Relaxed structures from a DFT study of CoCp2 adsorbed on Si(100)-(2×1), with one OH and one H on each dimer, and every OH on the same side of the row

They can include metastable forms and reference structures, such as a clean host or a free molecule. Learned potentials proposed many of the starting structures, and made any amorphous part.

A slab (C10CoH34O4Si56, net moment 1 μB), relaxed in r2SCAN+rVV10 with the first 32 atoms held:
105
Lattice="10.8715 0 0 0 10.8715 0 0 0 32" pbc="T T F"
H 0.806 0.806 5.006
H 6.239 0.804 5
H 1.912 1.912 5.006
H 7.35 1.914 5
H 3.524 3.524 5.006
H 8.957 3.522 5
H 4.63 4.63 5.006
H 10.068 4.632 5
H 0.804 6.239 5
H 6.242 6.242 5.006
H 7.348 7.348 5.006
H 1.914 7.35 5
H 3.522 8.957 5
H 8.959 8.959 5.006
H 4.632 10.068 5
H 10.066 10.066 5.006
Si 0 0 5.928
Si 5.436 0 5.928
Si 2.718 2.718 5.928
Si 8.154 2.718 5.928
Si 0 5.436 5.928
Si 5.436 5.436 5.928
Si 2.718 8.154 5.928
Si 8.154 8.154 5.928
Si 4.077 1.359 7.287
Si 9.513 1.359 7.287
Si 1.359 4.077 7.287
Si 6.795 4.077 7.287
Si 4.077 6.795 7.287
Si 9.513 6.795 7.287
Si 1.359 9.513 7.287
Si 6.795 9.513 7.287
Si 8.127 0.022 8.643
Si 5.451 2.691 8.644
Si 10.852 2.743 8.644
Si 8.181 5.421 8.644
Si 2.694 5.455 8.644
Si 0.016 8.127 8.644
Si 5.415 8.179 8.643
Si 2.745 10.856 8.644
Si 1.37 1.371 9.923
Si 4.066 4.066 9.924
Si 6.805 6.807 9.921
Si 9.497 9.502 9.92
Si 6.789 1.355 10.08
Si 9.521 4.085 10.079
Si 1.352 6.786 10.078
Si 4.084 9.52 10.079
Si 5.464 5.41 11.205
Si 0.021 10.847 11.2
Si 2.709 2.726 11.279
Si 8.145 8.161 11.277
Si 8.158 2.719 11.455
Si 0.006 5.431 11.501
Si 2.723 8.148 11.45
Si 5.442 10.868 11.499
Si 9.595 1.269 12.649
Si 4.166 6.706 12.648
Si 4.011 1.428 12.745
Si 6.739 4.142 12.715
Si 9.444 6.864 12.743
Si 1.29 9.563 12.7
Si 1.422 4.012 12.798
Si 6.856 9.45 12.794
Si 2.201 0.479 13.917
Si 0.463 2.167 13.942
Si 4.948 3.233 13.935
Si 3.254 4.971 13.949
Si 7.646 5.935 13.944
Si 5.9 7.614 13.947
Si 10.376 8.663 13.939
Si 8.688 10.402 13.948
H 2.535 0.073 15.315
H 5.341 2.883 15.335
H 7.999 5.553 15.346
H 10.765 8.312 15.339
O 8.318 0.065 15.48
O 10.693 2.407 15.467
O 2.889 5.496 15.484
O 5.248 7.864 15.462
H 5.092 0.168 15.701
H 8.907 0.764 15.792
H 3.442 6.228 15.785
H 2.77 2.576 16.025
H 5.592 8.581 16.011
H 0.417 2.76 16.141
C 5.143 0.031 16.771
C 2.753 2.484 17.101
H 3.549 9.405 17.19
H 6.674 1.542 17.372
H 1.274 0.862 17.485
C 4.327 10.059 17.554
C 5.965 0.786 17.671
H 4.362 3.91 17.706
C 1.984 1.581 17.864
C 3.629 3.174 18
Co 3.997 1.154 18.15
C 4.687 10.252 18.937
C 5.743 0.32 18.997
C 2.352 1.751 19.248
C 3.319 2.779 19.333
H 4.236 9.744 19.776
H 6.223 0.687 19.89
H 1.94 1.193 20.075
H 3.805 3.127 20.23

A slab (C10CoH34O4Si56, net moment 1 μB), relaxed in r2SCAN+rVV10 with the first 32 atoms held:
105
Lattice="10.8715 0 0 0 10.8715 0 0 0 32" pbc="T T F"
H 0.806 0.806 5.006
H 6.239 0.804 5
H 1.912 1.912 5.006
H 7.35 1.914 5
H 3.524 3.524 5.006
H 8.957 3.522 5
H 4.63 4.63 5.006
H 10.068 4.632 5
H 0.804 6.239 5
H 6.242 6.242 5.006
H 7.348 7.348 5.006
H 1.914 7.35 5
H 3.522 8.957 5
H 8.959 8.959 5.006
H 4.632 10.068 5
H 10.066 10.066 5.006
Si 0 0 5.928
Si 5.436 0 5.928
Si 2.718 2.718 5.928
Si 8.154 2.718 5.928
Si 0 5.436 5.928
Si 5.436 5.436 5.928
Si 2.718 8.154 5.928
Si 8.154 8.154 5.928
Si 4.077 1.359 7.287
Si 9.513 1.359 7.287
Si 1.359 4.077 7.287
Si 6.795 4.077 7.287
Si 4.077 6.795 7.287
Si 9.513 6.795 7.287
Si 1.359 9.513 7.287
Si 6.795 9.513 7.287
Si 8.127 0.022 8.643
Si 5.451 2.691 8.644
Si 10.851 2.743 8.644
Si 8.181 5.42 8.644
Si 2.694 5.455 8.644
Si 0.016 8.127 8.644
Si 5.415 8.178 8.643
Si 2.745 10.856 8.644
Si 1.369 1.37 9.923
Si 4.065 4.065 9.924
Si 6.804 6.806 9.923
Si 9.496 9.501 9.919
Si 6.788 1.354 10.08
Si 9.521 4.085 10.08
Si 1.352 6.785 10.078
Si 4.083 9.519 10.079
Si 5.463 5.409 11.207
Si 0.019 10.845 11.2
Si 2.708 2.725 11.279
Si 8.144 8.16 11.277
Si 8.157 2.718 11.454
Si 0.006 5.431 11.502
Si 2.722 8.146 11.451
Si 5.441 10.867 11.498
Si 9.593 1.268 12.648
Si 4.009 1.426 12.744
Si 6.738 4.139 12.717
Si 4.165 6.704 12.65
Si 9.443 6.864 12.744
Si 1.288 9.562 12.699
Si 1.421 4.011 12.798
Si 6.855 9.448 12.794
Si 2.2 0.478 13.916
Si 0.46 2.166 13.941
Si 4.946 3.229 13.937
Si 7.646 5.933 13.944
Si 5.9 7.611 13.947
Si 10.373 8.664 13.94
Si 8.685 10.402 13.949
Si 3.253 4.967 13.952
H 2.537 0.07 15.312
H 5.335 2.878 15.338
H 8 5.553 15.346
H 10.764 8.312 15.34
O 8.31 0.068 15.478
O 10.685 2.406 15.464
O 2.89 5.487 15.489
O 5.25 7.856 15.463
H 5.089 0.16 15.727
H 8.896 0.772 15.787
H 3.447 6.215 15.793
H 5.59 8.575 16.012
H 2.762 2.568 16.058
H 0.409 2.745 16.144
C 5.118 0 16.794
C 2.714 2.443 17.13
H 3.521 9.361 17.148
H 1.236 0.8 17.423
H 6.628 1.505 17.461
C 4.288 10.01 17.543
C 5.916 0.74 17.727
C 1.932 1.511 17.844
H 4.297 3.858 17.824
C 3.561 3.109 18.074
Co 3.937 1.087 18.174
C 4.621 10.17 18.937
C 5.669 0.242 19.04
C 2.257 1.642 19.242
C 3.215 2.672 19.385
H 4.155 9.642 19.755
H 6.129 0.591 19.95
H 1.825 1.057 20.04
H 3.674 2.995 20.306

A slab (C10CoH34O4Si56, net moment 1 μB), relaxed in r2SCAN+rVV10 with the first 32 atoms held:
105
Lattice="10.8715 0 0 0 10.8715 0 0 0 32" pbc="T T F"
H 0.806 0.806 5.006
H 6.239 0.804 5
H 1.912 1.912 5.006
H 7.35 1.914 5
H 3.524 3.524 5.006
H 8.957 3.522 5
H 4.63 4.63 5.006
H 10.068 4.632 5
H 0.804 6.239 5
H 6.242 6.242 5.006
H 7.348 7.348 5.006
H 1.914 7.35 5
H 3.522 8.957 5
H 8.959 8.959 5.006
H 4.632 10.068 5
H 10.066 10.066 5.006
Si 0 0 5.928
Si 5.436 0 5.928
Si 2.718 2.718 5.928
Si 8.154 2.718 5.928
Si 0 5.436 5.928
Si 5.436 5.436 5.928
Si 2.718 8.154 5.928
Si 8.154 8.154 5.928
Si 4.077 1.359 7.287
Si 9.513 1.359 7.287
Si 1.359 4.077 7.287
Si 6.795 4.077 7.287
Si 4.077 6.795 7.287
Si 9.513 6.795 7.287
Si 1.359 9.513 7.287
Si 6.795 9.513 7.287
Si 8.133 0.025 8.644
Si 5.463 2.703 8.644
Si 10.848 2.737 8.644
Si 8.169 5.409 8.644
Si 2.697 5.461 8.643
Si 0.028 8.139 8.644
Si 5.409 8.176 8.642
Si 2.733 10.845 8.644
Si 1.347 1.348 9.925
Si 4.087 4.089 9.922
Si 6.778 6.784 9.919
Si 9.523 9.524 9.923
Si 6.803 1.368 10.079
Si 9.506 4.068 10.078
Si 1.366 6.803 10.079
Si 4.07 9.508 10.08
Si 2.745 2.692 11.206
Si 8.174 8.128 11.199
Si 10.862 0.008 11.279
Si 5.427 5.444 11.277
Si 5.44 0.001 11.454
Si 8.159 2.713 11.501
Si 0.005 5.43 11.45
Si 2.723 8.15 11.499
Si 1.448 3.989 12.649
Si 6.876 9.423 12.647
Si 4.021 1.424 12.716
Si 6.726 4.147 12.743
Si 9.444 6.846 12.699
Si 1.292 9.581 12.745
Si 9.575 1.294 12.798
Si 4.139 6.733 12.794
Si 2.229 0.515 13.935
Si 0.536 2.253 13.949
Si 4.928 3.218 13.944
Si 3.182 4.897 13.947
Si 7.658 5.946 13.939
Si 5.971 7.684 13.948
Si 10.354 8.633 13.917
Si 8.615 10.321 13.941
H 2.621 0.165 15.335
H 5.281 2.837 15.346
H 8.047 5.594 15.339
H 10.687 8.227 15.315
O 0.171 2.777 15.485
O 2.534 5.148 15.463
O 5.603 8.221 15.479
O 7.971 10.559 15.465
H 2.37 8.326 15.693
H 0.723 3.51 15.785
H 6.191 8.922 15.788
H 2.874 5.872 16.006
H 0.033 10.732 16.028
H 8.566 0.041 16.139
C 2.425 8.19 16.764
C 0.019 10.639 17.104
H 0.834 6.691 17.19
H 3.946 9.712 17.361
H 9.426 9.003 17.49
C 1.61 7.349 17.552
H 1.625 1.196 17.706
C 3.241 8.952 17.66
C 10.134 9.725 17.869
C 0.896 0.456 18
Co 1.274 9.31 18.147
C 1.979 7.537 18.934
C 3.024 8.485 18.99
C 0.592 0.056 19.335
C 10.499 9.899 19.253
H 1.532 7.027 19.774
H 3.506 8.856 19.881
H 10.092 9.338 20.08
H 1.08 0.405 20.23

A slab (C10CoH34O4Si56, net moment 1 μB), relaxed in r2SCAN+rVV10 with the first 32 atoms held:
105
Lattice="10.8715 0 0 0 10.8715 0 0 0 32" pbc="T T F"
H 0.806 0.806 5.006
H 6.239 0.804 5
H 1.912 1.912 5.006
H 7.35 1.914 5
H 3.524 3.524 5.006
H 8.957 3.522 5
H 4.63 4.63 5.006
H 10.068 4.632 5
H 0.804 6.239 5
H 6.242 6.242 5.006
H 7.348 7.348 5.006
H 1.914 7.35 5
H 3.522 8.957 5
H 8.959 8.959 5.006
H 4.632 10.068 5
H 10.066 10.066 5.006
Si 0 0 5.928
Si 5.436 0 5.928
Si 2.718 2.718 5.928
Si 8.154 2.718 5.928
Si 0 5.436 5.928
Si 5.436 5.436 5.928
Si 2.718 8.154 5.928
Si 8.154 8.154 5.928
Si 4.077 1.359 7.287
Si 9.513 1.359 7.287
Si 1.359 4.077 7.287
Si 6.795 4.077 7.287
Si 4.077 6.795 7.287
Si 9.513 6.795 7.287
Si 1.359 9.513 7.287
Si 6.795 9.513 7.287
Si 8.13 0.019 8.644
Si 5.451 2.691 8.644
Si 10.851 2.743 8.643
Si 8.181 5.42 8.643
Si 2.691 5.458 8.643
Si 0.016 8.127 8.644
Si 5.416 8.179 8.644
Si 2.745 10.856 8.644
Si 1.369 1.371 9.922
Si 4.06 4.066 9.919
Si 6.805 6.806 9.923
Si 9.501 9.501 9.925
Si 6.788 1.35 10.078
Si 9.519 4.084 10.079
Si 1.352 6.79 10.08
Si 4.085 9.521 10.079
Si 5.456 5.41 11.2
Si 0.027 10.845 11.206
Si 2.709 2.725 11.277
Si 8.144 8.161 11.279
Si 8.158 2.711 11.451
Si 0.005 5.431 11.498
Si 2.722 8.154 11.455
Si 5.441 10.866 11.502
Si 9.601 1.269 12.65
Si 4.158 6.704 12.648
Si 4.007 1.428 12.743
Si 6.725 4.127 12.699
Si 9.445 6.862 12.745
Si 1.303 9.576 12.716
Si 1.42 4.014 12.793
Si 6.857 9.446 12.799
Si 2.209 0.499 13.945
Si 0.463 2.178 13.947
Si 4.939 3.227 13.939
Si 3.251 4.966 13.948
Si 7.636 5.913 13.917
Si 5.897 7.601 13.942
Si 10.382 8.666 13.936
Si 8.689 10.404 13.95
H 2.563 0.118 15.346
H 5.329 2.876 15.339
H 7.971 5.505 15.313
H 10.772 8.317 15.337
O 8.326 0.055 15.487
O 10.685 2.429 15.462
O 2.88 5.502 15.479
O 5.251 7.839 15.466
H 10.521 5.602 15.71
H 8.878 0.787 15.788
H 3.468 6.203 15.789
H 0.162 3.144 16.011
H 8.19 8.008 16.042
H 5.848 8.18 16.145
C 10.573 5.466 16.78
C 8.159 7.897 17.116
H 9.001 3.945 17.199
H 1.206 7.002 17.383
H 6.699 6.247 17.453
C 9.769 4.61 17.564
C 0.509 6.234 17.68
H 9.738 9.337 17.767
C 7.394 6.97 17.854
C 9.012 8.585 18.039
Co 9.408 6.568 18.161
C 10.129 4.804 18.947
C 0.295 5.762 19.007
C 7.74 7.123 19.246
C 8.69 8.164 19.36
H 9.687 4.288 19.785
H 0.771 6.136 19.9
H 7.325 6.546 20.058
H 9.159 8.505 20.269

A slab (C10CoH34O4Si56, net moment 1 μB), relaxed in r2SCAN+rVV10 with the first 32 atoms held:
105
Lattice="10.8715 0 0 0 10.8715 0 0 0 32" pbc="T T F"
H 0.806 0.806 5.006
H 6.239 0.804 5
H 1.912 1.912 5.006
H 7.35 1.914 5
H 3.524 3.524 5.006
H 8.957 3.522 5
H 4.63 4.63 5.006
H 10.068 4.632 5
H 0.804 6.239 5
H 6.242 6.242 5.006
H 7.348 7.348 5.006
H 1.914 7.35 5
H 3.522 8.957 5
H 8.959 8.959 5.006
H 4.632 10.068 5
H 10.066 10.066 5.006
Si 0 0 5.928
Si 5.436 0 5.928
Si 2.718 2.718 5.928
Si 8.154 2.718 5.928
Si 0 5.436 5.928
Si 5.436 5.436 5.928
Si 2.718 8.154 5.928
Si 8.154 8.154 5.928
Si 4.077 1.359 7.287
Si 9.513 1.359 7.287
Si 1.359 4.077 7.287
Si 6.795 4.077 7.287
Si 4.077 6.795 7.287
Si 9.513 6.795 7.287
Si 1.359 9.513 7.287
Si 6.795 9.513 7.287
Si 8.133 0.025 8.644
Si 5.462 2.705 8.643
Si 10.847 2.739 8.644
Si 8.167 5.41 8.644
Si 2.698 5.46 8.645
Si 0.03 8.136 8.642
Si 5.412 8.175 8.645
Si 2.735 10.842 8.641
Si 1.349 1.346 9.917
Si 4.087 4.09 9.927
Si 6.779 6.783 9.927
Si 9.526 9.522 9.917
Si 6.8 1.37 10.077
Si 9.504 4.073 10.078
Si 1.367 6.802 10.081
Si 4.069 9.506 10.081
Si 2.747 2.683 11.202
Si 8.189 8.122 11.2
Si 10.866 0.005 11.269
Si 5.421 5.448 11.289
Si 5.437 0.003 11.452
Si 8.155 2.719 11.496
Si 0.002 5.434 11.454
Si 2.724 8.148 11.504
Si 1.439 3.976 12.634
Si 6.883 9.424 12.628
Si 4.015 1.416 12.723
Si 6.724 4.148 12.75
Si 9.454 6.854 12.722
Si 1.291 9.584 12.741
Si 9.575 1.297 12.777
Si 4.132 6.734 12.816
Si 2.219 0.508 13.945
Si 0.528 2.244 13.944
Si 4.925 3.212 13.946
Si 3.162 4.877 13.943
Si 7.657 5.948 13.945
Si 5.98 7.699 13.942
Si 10.364 8.652 13.938
Si 8.62 10.329 13.92
H 2.595 0.15 15.347
H 10.708 8.29 15.348
H 5.275 2.834 15.35
O 2.447 5.08 15.433
H 8.033 5.6 15.351
O 7.966 10.594 15.441
O 0.137 2.767 15.473
O 5.661 8.287 15.467
H 6.239 9.023 15.711
H 0.703 3.486 15.784
H 2.802 7.938 15.756
H 8.502 0.225 16.061
H 2.92 5.562 16.131
H 5.285 5.504 16.339
C 2.634 7.993 16.822
H 1.01 6.514 17.189
C 5.074 5.593 17.395
H 4.157 9.505 17.451
C 1.698 7.253 17.572
C 3.358 8.838 17.733
H 3.539 4.024 17.78
H 6.409 7.29 17.981
C 4.17 4.819 18.149
C 5.688 6.545 18.281
Co 3.65 6.865 18.267
C 1.861 7.622 18.95
C 2.822 8.667 19.032
C 4.205 5.31 19.498
C 5.21 6.312 19.593
H 1.305 7.207 19.777
H 3.164 9.149 19.934
H 3.602 4.939 20.313
H 5.471 6.871 20.477
